Relaxed structures: Immm V3B4(001) on R-3m Ba3As2O8(0001)

10 cells of V3B4(001) on 3 of Ba3As2O8(0001), with [010] along [1-210]; the film is strained by +0.7% and −4.8% in the plane and +1.1% along its normal. The learned potential PET-MAD placed the film on the substrate, for up to three pairs of terminations. DFT then relaxed up to 6 Å on each side of the interface, with the rest of the substrate held and the rest of the film rigid, and the same atoms of each slab alone.

The strained slab of Immm V3B4(001) alone (80 B and 60 V atoms), relaxed in r2SCAN+rVV10:
140
Lattice="5.7519 0 0 -2.8759 14.9438 0 0 0 25.6" pbc="T T F"
V 1.407 0.006 7.034
V 4.283 0.006 7.034
V 1.407 2.995 7.034
V 4.283 2.995 7.034
V 1.407 5.984 7.034
V 4.283 5.984 7.034
V -1.469 8.972 7.034
V 1.407 8.972 7.034
V -1.469 11.961 7.034
V 1.407 11.961 7.034
B -0.031 1.5 7.666
B 2.845 1.5 7.666
B -0.031 4.489 7.666
B 2.845 4.489 7.666
B -0.031 7.478 7.666
B 2.845 7.478 7.666
B -0.031 10.466 7.666
B 2.845 10.466 7.666
B -0.031 13.455 7.666
B 2.845 13.455 7.666
B 2.845 0.006 8.591
B 5.721 0.006 8.591
B -0.031 2.995 8.591
B 2.845 2.995 8.591
B -0.031 5.983 8.591
B 2.845 5.983 8.591
B -0.031 8.972 8.591
B 2.845 8.972 8.591
B -0.031 11.961 8.591
B 2.845 11.961 8.591
V 1.407 1.5 9.484
V 4.283 1.5 9.484
V 1.407 4.489 9.484
V 4.283 4.489 9.484
V 1.407 7.478 9.484
V 4.283 7.478 9.484
V -1.469 10.467 9.484
V 1.407 10.467 9.484
V -1.469 13.455 9.484
V 1.407 13.455 9.484
B 2.845 0.006 10.343
B 5.721 0.006 10.343
B -0.031 2.995 10.343
B 2.845 2.995 10.343
B -0.031 5.983 10.343
B 2.845 5.983 10.343
B -0.031 8.972 10.343
B 2.845 8.972 10.343
B -0.031 11.961 10.343
B 2.845 11.961 10.343
B -0.031 1.5 11.276
B 2.845 1.5 11.276
B -0.031 4.489 11.276
B 2.845 4.489 11.276
B -0.031 7.478 11.276
B 2.845 7.478 11.276
B -0.031 10.467 11.276
B 2.845 10.467 11.276
B -0.031 13.455 11.276
B 2.845 13.455 11.276
V 1.407 0.006 11.983
V 4.283 0.006 11.983
V 1.407 2.995 11.983
V 4.283 2.995 11.983
V 1.407 5.984 11.983
V 4.283 5.984 11.983
V -1.469 8.972 11.983
V 1.407 8.972 11.983
V -1.469 11.961 11.983
V 1.407 11.961 11.983
V -0.032 1.501 13.613
V 2.844 1.501 13.613
V -0.032 4.489 13.613
V 2.844 4.489 13.613
V -0.032 7.478 13.613
V 2.844 7.478 13.613
V -0.032 10.467 13.613
V 2.844 10.467 13.613
V -0.032 13.456 13.613
V 2.844 13.456 13.613
B 1.406 0.006 14.318
B 4.282 0.006 14.318
B 1.406 2.994 14.318
B 4.282 2.994 14.318
B 1.406 5.983 14.318
B 4.282 5.983 14.318
B -1.47 8.972 14.318
B 1.406 8.972 14.318
B -1.47 11.961 14.318
B 1.406 11.961 14.318
B 1.406 1.5 15.25
B 4.282 1.5 15.25
B 1.406 4.489 15.25
B 4.282 4.489 15.25
B 1.406 7.478 15.25
B 4.282 7.478 15.25
B -1.47 10.466 15.25
B 1.406 10.466 15.25
B -1.47 13.455 15.25
B 1.406 13.455 15.25
V 2.844 0.006 16.089
V 5.72 0.006 16.089
V -0.032 2.995 16.089
V 2.844 2.995 16.089
V -0.032 5.984 16.089
V 2.844 5.984 16.089
V -0.032 8.972 16.089
V 2.844 8.972 16.089
V -0.032 11.961 16.089
V 2.844 11.961 16.089
B 1.406 1.5 16.988
B 4.282 1.5 16.988
B 1.406 4.489 16.988
B 4.282 4.489 16.988
B 1.406 7.478 16.988
B 4.282 7.478 16.988
B -1.47 10.466 16.988
B 1.406 10.466 16.988
B -1.47 13.455 16.988
B 1.406 13.455 16.988
B 1.405 0.004 17.945
B 4.281 0.004 17.945
B 1.405 2.993 17.945
B 4.281 2.993 17.945
B 1.405 5.981 17.945
B 4.281 5.981 17.945
B -1.471 8.97 17.945
B 1.405 8.97 17.945
B -1.471 11.959 17.945
B 1.405 11.959 17.945
V -0.033 1.501 18.514
V 2.843 1.501 18.514
V -0.033 4.489 18.514
V 2.843 4.489 18.514
V -0.033 7.478 18.514
V 2.843 7.478 18.514
V -0.033 10.467 18.514
V 2.843 10.467 18.514
V -0.033 13.456 18.514
V 2.843 13.456 18.514
